Relaxed point defects in Er2Pt2O7 (Fd-3m)

Each is one defect in a periodic cell, named by the atoms that it adds and removes. Nearby atoms may have rearranged, and its site needn't be the most stable one. Unless it was free, the lattice is the bulk crystal's, which may come from another functional.

Pt in place of one O atom (Er16O55Pt17, charge -2), loosely relaxed in r2SCAN:
88
Lattice="0 10.1155 0 -10.1155 0 0 0 0 10.1155" pbc="T T T"
Er -5.068 5.019 0.026
Pt -0.014 5.023 0.006
Er -10.093 10.055 0.016
Pt -2.526 2.475 0.054
O -6.486 8.919 0.874
O -1.288 3.779 0.953
O -3.951 8.935 1.009
O -3.797 6.276 1.249
O -8.879 8.482 1.24
O -8.711 1.251 1.276
O -1.289 1.274 1.254
O -3.792 3.496 1.345
O -8.901 4.122 1.3
O -0.919 6.221 1.288
O -6.658 6.339 1.257
O -1.337 8.589 1.348
O -6.423 3.758 1.499
Pt -4.529 0.51 2.017
Pt -7.598 5.068 2.52
Er -2.527 5.071 2.544
Pt -0.017 7.538 2.477
Er -5.023 7.622 2.495
Er -10.093 2.512 2.587
Pt -1.882 10.034 2.609
Er -7.609 10.058 2.585
Pt -5.156 2.716 2.655
O -8.829 6.352 3.494
O -3.953 1.52 3.708
O -6.487 1.654 3.724
O -3.181 8.9 3.742
O -8.528 3.829 3.821
O -1.232 3.824 3.794
O -6.3 5.999 3.755
O -1.244 6.626 3.806
O -6.313 8.808 3.835
O -9.218 8.879 3.764
O -3.978 4.051 3.919
O -1.337 1.179 4.054
O -3.86 6.469 4.135
O -8.879 1.287 4.161
Er -5.023 0.033 5.021
Pt -0.018 0.049 5.105
Pt -7.614 2.555 5.078
Er -2.595 2.653 5.111
Er -0.012 5.068 5.065
Pt -5.061 5.151 5.103
Er -7.613 7.588 5.055
Pt -2.504 7.59 5.053
O -6.309 3.802 5.988
O -1.244 8.837 6.017
O -3.86 8.507 6.174
O -6.659 1.27 6.305
O -8.883 6.32 6.323
O -6.158 6.333 6.31
O -8.828 9.15 6.291
O -0.919 1.24 6.422
O -3.798 1.279 6.367
O -8.86 3.481 6.377
O -3.875 4.17 6.426
O -1.62 6.28 6.363
O -6.3 8.888 6.643
O -1.26 3.788 6.682
Pt -5.061 7.54 7.492
Pt -7.596 0.006 7.577
Er -5.068 2.501 7.624
Pt -0.016 2.522 7.621
Pt -2.537 5.016 7.626
Er -7.59 5.073 7.569
Er -0.013 7.578 7.575
Er -2.527 10.099 7.572
O -8.901 1.227 8.52
O -3.875 6.218 8.473
O -3.978 8.725 8.593
O -6.34 3.809 8.834
O -6.309 6.655 8.841
O -8.529 8.822 8.814
O -1.232 8.849 8.819
O -6.422 1.028 8.885
O -1.289 1.574 8.865
O -3.479 3.732 8.911
O -9.184 3.771 8.873
O -1.259 5.96 8.855
O -3.791 1.183 9.148
O -8.859 6.267 9.161
Pt -5.155 9.99 9.93
Er -2.594 7.532 9.99
Er -7.679 2.587 10.055
Pt -7.613 7.566 10.087

Pt in place of one O atom (Er16O55Pt17, charge +1, atomic moments summing to 1 μB), loosely relaxed in r2SCAN:
88
Lattice="0 10.1155 0 -10.1155 0 0 0 0 10.1155" pbc="T T T"
Er -7.599 2.516 0.009
O -6.235 8.848 0.843
O -1.249 3.807 0.915
O -3.694 9.167 1.144
O -1.571 1.279 1.247
O -3.74 3.543 1.242
O -0.932 6.328 1.209
O -8.918 8.46 1.229
O -8.899 1.247 1.278
O -8.834 4.122 1.253
O -6.651 6.333 1.256
O -3.8 6.354 1.258
O -6.299 3.796 1.583
O -1.263 8.851 1.609
Pt -5.912 0.619 1.907
Pt -2.523 0.03 2.498
Er -0.023 2.584 2.501
Pt -7.576 5.056 2.517
Er -2.51 5.103 2.517
Pt -0.056 7.523 2.528
Er -5.069 7.609 2.511
Pt -4.946 2.7 2.571
Er -8.191 9.901 2.737
O -8.87 6.28 3.443
O -3.695 1.383 3.475
O -6.473 8.892 3.75
O -1.262 0.918 3.79
O -6.234 1.683 3.793
O -8.512 3.793 3.78
O -1.248 3.811 3.78
O -6.321 6.008 3.786
O -1.292 6.622 3.795
O -3.49 8.891 3.751
O -3.986 3.957 3.854
O -9.365 8.63 4.01
O -3.842 6.41 4.119
O -8.916 1.295 4.18
Er -5.068 0.014 5.033
Pt -7.581 2.545 5.05
Pt -2.547 7.611 5.031
Er -2.511 2.572 5.068
Er -10.114 5.06 5.057
Pt -5.044 5.103 5.069
Er -7.565 7.533 5.107
Pt -0.055 10.112 5.118
O -6.295 3.79 5.968
O -1.292 8.847 6.02
O -3.842 8.522 6.233
O -6.651 1.269 6.309
O -3.8 1.268 6.287
O -0.931 1.316 6.313
O -8.823 3.467 6.323
O -3.803 4.155 6.344
O -8.857 6.303 6.338
O -6.041 6.305 6.337
O -1.613 6.343 6.299
O -8.869 9.199 6.361
O -6.321 8.855 6.632
O -1.231 3.819 6.654
Er -2.51 0.009 7.539
Pt -5.045 7.574 7.54
Pt -7.575 0.007 7.586
Pt -10.092 2.542 7.584
Er -5.048 2.544 7.565
Er -7.58 5.043 7.597
Pt -2.515 5.065 7.576
Er -10.114 7.583 7.581
O -8.834 1.272 8.519
O -3.803 6.297 8.487
O -3.987 8.788 8.687
O -6.298 0.942 8.846
O -1.249 1.611 8.833
O -3.441 3.802 8.839
O -1.231 5.987 8.823
O -8.513 8.861 8.848
O -1.249 8.861 8.83
O -9.156 3.776 8.865
O -6.321 3.777 8.864
O -6.295 6.672 8.852
O -3.741 1.284 9.099
O -8.824 6.317 9.174
Pt -4.947 10.073 9.946
Er -0.023 0.025 10.057
Pt -2.51 2.542 10.099
Pt -10.093 5.057 10.099
Er -5.048 5.076 10.097
Pt -7.581 7.591 10.095
Er -2.511 7.574 10.07

Pt in place of one O atom (Er16O55Pt17, charge +3, atomic moments summing to 0.9 μB), loosely relaxed in r2SCAN:
88
Lattice="0 10.1155 0 -10.1155 0 0 0 0 10.1155" pbc="T T T"
Pt -2.506 2.522 -0.001
O -1.253 3.807 0.914
O -6.309 8.858 0.907
O -5.993 1.333 1.2
O -8.788 4.115 1.207
O -1.551 1.229 1.303
O -3.767 3.463 1.26
O -6.653 6.344 1.258
O -3.796 6.319 1.26
O -0.931 6.284 1.267
O -8.878 8.519 1.306
O -3.827 9.185 1.269
O -6.294 3.824 1.59
O -1.368 8.741 1.621
Pt -9.779 0.31 2.217
Er -7.207 0.029 2.515
Pt -5.036 2.554 2.521
Er -10.098 2.897 2.531
Pt -7.564 5.08 2.522
Er -2.583 5.076 2.544
Er -5.04 7.539 2.541
Pt -0.043 7.527 2.539
Pt -2.579 10.08 2.547
O -3.809 1.261 3.46
O -8.853 6.314 3.46
O -6.298 1.625 3.798
O -8.499 3.823 3.8
O -4.124 3.79 3.798
O -1.286 3.834 3.819
O -6.326 5.993 3.797
O -1.28 6.621 3.807
O -9.265 8.832 3.815
O -6.29 8.834 3.813
O -3.498 8.839 3.806
O -1.315 0.879 3.854
O -3.8 6.317 4.129
O -8.871 1.233 4.169
Pt -7.587 2.536 5.063
Er -2.55 2.545 5.071
Pt -5.064 5.053 5.061
Er -0.014 5.081 5.11
Er -7.567 7.571 5.069
Pt -2.539 7.58 5.061
Er -5.037 10.105 5.105
Pt -0.03 10.1 5.124
O -6.325 3.791 5.992
O -1.281 8.836 6.018
O -6.645 1.27 6.311
O -3.791 1.273 6.32
O -0.929 1.265 6.347
O -8.849 3.476 6.313
O -3.797 4.127 6.328
O -8.842 6.329 6.315
O -5.989 6.322 6.324
O -1.609 6.314 6.327
O -3.803 8.51 6.326
O -8.851 9.185 6.335
O -1.266 3.787 6.658
O -6.327 8.849 6.654
Pt -7.565 0.009 7.57
Er -5.037 2.539 7.567
Pt -10.103 2.551 7.574
Pt -2.532 5.047 7.596
Er -7.575 5.08 7.565
Er -0.02 7.527 7.562
Pt -5.067 7.584 7.594
Er -2.59 10.096 7.564
O -8.796 1.318 8.535
O -3.803 6.311 8.516
O -6.298 0.942 8.823
O -1.259 1.608 8.826
O -9.172 3.817 8.825
O -6.318 3.798 8.847
O -8.509 8.849 8.821
O -1.296 8.818 8.799
O -3.454 3.778 8.866
O -1.267 5.983 8.858
O -6.333 6.659 8.861
O -4.129 8.847 8.857
O -3.771 1.266 9.175
O -8.851 6.337 9.17
Er -0.006 10.105 9.748
Er -7.502 2.613 10.032
Pt -5.044 0.012 10.091
Pt -10.102 5.068 10.092
Er -5.039 5.076 10.109
Pt -7.594 7.598 10.108
Er -2.553 7.567 10.105

Pt in place of one O atom (Er16O55Pt17, charge -1, atomic moments summing to 0.9 μB), loosely relaxed in r2SCAN:
88
Lattice="0 10.1155 0 -10.1155 0 0 0 0 10.1155" pbc="T T T"
Er -5.071 5.026 0.019
Pt -0.01 5.03 0.004
Pt -2.523 2.477 0.052
O -1.283 3.777 0.949
O -6.483 8.94 0.895
O -3.951 8.932 0.996
O -3.799 6.281 1.249
O -8.892 8.487 1.239
O -8.721 1.255 1.272
O -1.292 1.258 1.269
O -3.792 3.492 1.334
O -8.895 4.125 1.294
O -0.925 6.22 1.287
O -6.657 6.344 1.259
O -1.35 8.587 1.359
O -6.416 3.759 1.498
Pt -4.321 0.493 2.036
Pt -7.597 5.07 2.516
Er -2.533 5.068 2.543
Pt -0.023 7.531 2.478
Er -5.037 7.599 2.502
Er -10.089 2.538 2.574
Pt -5.153 2.679 2.62
Pt -1.875 10.004 2.639
Er -7.648 10.05 2.593
O -8.829 6.353 3.483
O -3.952 1.532 3.712
O -6.484 1.632 3.703
O -8.526 3.829 3.815
O -1.244 3.823 3.798
O -6.307 6.001 3.758
O -1.245 6.62 3.809
O -6.31 8.821 3.822
O -9.237 8.88 3.763
O -3.189 8.881 3.762
O -4.03 4.025 3.888
O -1.35 1.168 4.055
O -3.852 6.449 4.139
O -8.893 1.288 4.155
Er -5.037 0.025 5.045
Pt -0.024 0.049 5.111
Pt -7.613 2.547 5.065
Er -2.591 2.661 5.124
Pt -5.071 5.141 5.096
Er -0.009 5.065 5.065
Er -7.605 7.587 5.057
Pt -2.501 7.579 5.063
O -6.316 3.797 5.981
O -1.246 8.834 6.023
O -3.852 8.503 6.194
O -6.657 1.268 6.299
O -8.879 6.325 6.318
O -6.142 6.331 6.312
O -8.83 9.161 6.29
O -0.925 1.24 6.424
O -3.799 1.279 6.363
O -8.854 3.475 6.365
O -3.871 4.169 6.414
O -1.617 6.279 6.364
O -6.307 8.885 6.643
O -1.256 3.791 6.682
Pt -5.071 7.547 7.503
Pt -7.597 0.011 7.575
Er -5.071 2.509 7.618
Pt -0.011 2.523 7.614
Pt -2.536 5.019 7.623
Er -7.59 5.075 7.567
Er -0.009 7.578 7.577
Er -2.533 10.101 7.575
O -8.895 1.234 8.518
O -3.871 6.229 8.474
O -4.03 8.755 8.619
O -6.339 3.812 8.831
O -6.315 6.661 8.845
O -8.526 8.828 8.814
O -1.244 8.845 8.819
O -6.416 1.029 8.886
O -1.284 1.579 8.867
O -3.47 3.733 8.91
O -9.186 3.781 8.861
O -1.256 5.96 8.851
O -3.792 1.194 9.152
O -8.854 6.278 9.167
Er -7.686 2.595 10.049
Er -2.591 7.519 9.981
Pt -5.153 10.024 9.965
Pt -7.611 7.578 10.094
Er -10.089 10.068 10.105

One O vacancy (Er32O111Pt32, charge +2), loosely relaxed in r2SCAN:
175
Lattice="-10.1155 0 10.1155 0 10.1155 10.1155 -10.1155 10.1155 0" pbc="T T T"
O -1.491 1.265 1.266
O -3.779 3.457 1.269
O -6.657 6.337 1.268
O -8.852 8.623 1.264
Pt -5.053 2.528 2.528
Pt -7.588 5.063 2.528
Er -2.554 5.083 2.527
Pt -10.11 7.607 2.523
Pt -12.625 10.121 2.524
Er -0.102 2.631 2.632
Er -7.486 10.014 2.631
O -3.78 1.268 3.459
O -8.848 6.337 3.459
O -4.123 3.795 3.795
O -1.28 3.809 3.809
O -6.321 5.995 3.795
O -6.308 8.837 3.808
O -9.167 8.856 3.789
O -11.378 11.066 3.791
O -8.853 11.382 4.021
O -3.794 6.322 4.122
Pt -10.111 10.121 5.038
Pt -7.588 2.528 5.062
Er -2.555 2.527 5.084
Pt -5.058 5.057 5.057
Er 0.002 5.084 5.084
Pt -12.638 7.593 5.051
Er -7.589 7.561 5.083
Pt -2.529 7.587 5.057
O -6.321 3.795 5.993
O -11.368 8.863 5.984
O -6.657 1.268 6.336
O -8.848 3.457 6.336
O -3.793 4.12 6.322
O -11.715 6.322 6.323
O -8.86 6.322 6.322
O -5.994 6.323 6.322
O -1.593 6.322 6.322
O -13.909 8.515 6.322
O -3.794 8.521 6.322
O -8.847 9.184 6.308
O -13.909 11.371 6.323
O -11.046 11.384 6.308
O -6.657 11.376 6.308
O -8.855 13.573 6.309
O -6.321 8.849 6.651
O -11.382 13.91 6.651
Pt -10.11 2.523 7.607
Er -5.032 2.527 7.561
Pt -12.638 5.051 7.593
Er -7.589 5.083 7.561
Pt -2.529 5.057 7.587
Pt -15.18 7.593 7.593
Er -10.115 7.593 7.593
Pt -5.058 7.587 7.587
Er 0.002 7.561 7.561
Pt -17.708 10.121 7.606
Er -12.639 10.116 7.593
Pt -7.588 10.117 7.582
Er -2.555 10.118 7.561
Pt -10.114 12.643 7.582
Er -5.064 12.644 7.593
Er -7.587 15.168 7.593
O -13.909 6.323 8.517
O -3.793 6.323 8.523
O -8.851 11.38 8.518
O -8.851 1.264 8.624
O -6.307 3.809 8.836
O -6.321 6.652 8.849
O -11.382 8.85 8.849
O -8.518 8.847 8.847
O -4.122 8.849 8.85
O -1.28 8.837 8.836
O -6.318 11.048 8.847
O -11.384 11.715 8.847
O -13.58 13.911 8.849
O -9.185 13.913 8.847
O -6.321 13.911 8.85
O -11.382 16.111 8.85
O -9.167 3.788 8.856
O -11.368 5.985 8.864
O -14.247 8.863 8.863
O -16.442 11.066 8.855
O -8.847 6.308 9.186
O -13.923 11.384 9.186
O -3.779 11.376 9.186
O -8.855 16.452 9.186
Er -7.484 2.631 10.014
Er -0.101 10.014 10.014
Pt -12.625 2.523 10.121
Pt -10.11 5.038 10.122
Er -5.032 5.083 10.118
Pt -17.708 7.607 10.121
Er -12.639 7.593 10.116
Pt -7.588 7.582 10.117
Pt -15.193 10.122 10.121
Er -10.114 10.117 10.117
Pt -5.053 10.117 10.117
Pt -12.649 12.644 10.117
Er -7.588 12.643 10.117
Pt -10.114 15.178 10.117
Er -5.064 15.168 10.116
Er -12.67 17.677 10.118
O -6.318 8.847 11.046
O -11.384 13.913 11.046
O -11.375 3.788 11.064
O -16.444 8.858 11.064
O -8.852 4.018 11.381
O -13.909 6.322 11.372
O -11.045 6.308 11.384
O -6.657 6.308 11.376
O -8.851 8.517 11.38
O -13.924 9.184 11.384
O -3.779 9.184 11.376
O -16.211 11.381 11.38
O -11.713 11.38 11.38
O -8.851 11.38 11.38
O -5.989 11.38 11.38
O -13.923 13.573 11.376
O -8.851 14.241 11.38
O -13.909 16.438 11.389
O -11.046 16.452 11.376
O -11.385 8.847 11.714
O -16.443 13.904 11.696
O -6.318 13.913 11.714
O -11.376 18.971 11.696
Er -15.148 7.561 12.642
Pt -10.115 7.582 12.643
Er -5.064 7.593 12.644
Pt -12.649 10.117 12.643
Er -7.588 10.117 12.643
Pt -15.193 12.639 12.639
Er -10.114 12.643 12.643
Pt -17.708 15.154 12.639
Er -12.639 15.168 12.644
O -8.855 6.309 13.575
O -13.923 11.377 13.575
O -11.382 6.653 13.91
O -13.581 8.849 13.911
O -9.185 8.847 13.913
O -6.321 8.85 13.91
O -11.385 11.047 13.913
O -16.443 11.697 13.904
O -6.318 11.715 13.913
O -18.651 13.906 13.907
O -14.247 13.897 13.897
O -11.382 13.911 13.91
O -8.518 13.913 13.913
O -16.45 16.101 13.897
O -11.368 16.777 13.897
O -13.571 18.979 13.897
O -8.851 11.38 14.243
O -13.909 16.438 14.244
Er -7.587 7.593 15.168
Er -15.148 10.118 15.199
Pt -10.115 10.117 15.178
Er -5.064 10.116 15.168
Pt -17.708 12.639 15.154
Er -12.639 12.644 15.168
Pt -15.18 15.167 15.167
Er -10.116 15.168 15.168
O -11.382 8.849 16.109
O -16.45 13.897 16.1
O -13.909 11.388 16.438
O -13.909 14.242 16.438
O -18.958 16.437 16.438
O -16.103 16.438 16.438
O -8.855 9.184 16.452
O -11.046 11.377 16.452
O -11.368 13.897 16.776
O -16.45 18.979 16.775
O -11.375 11.697 18.972
O -13.571 13.897 18.979
O -16.449 16.777 18.978
O -18.651 18.97 18.97
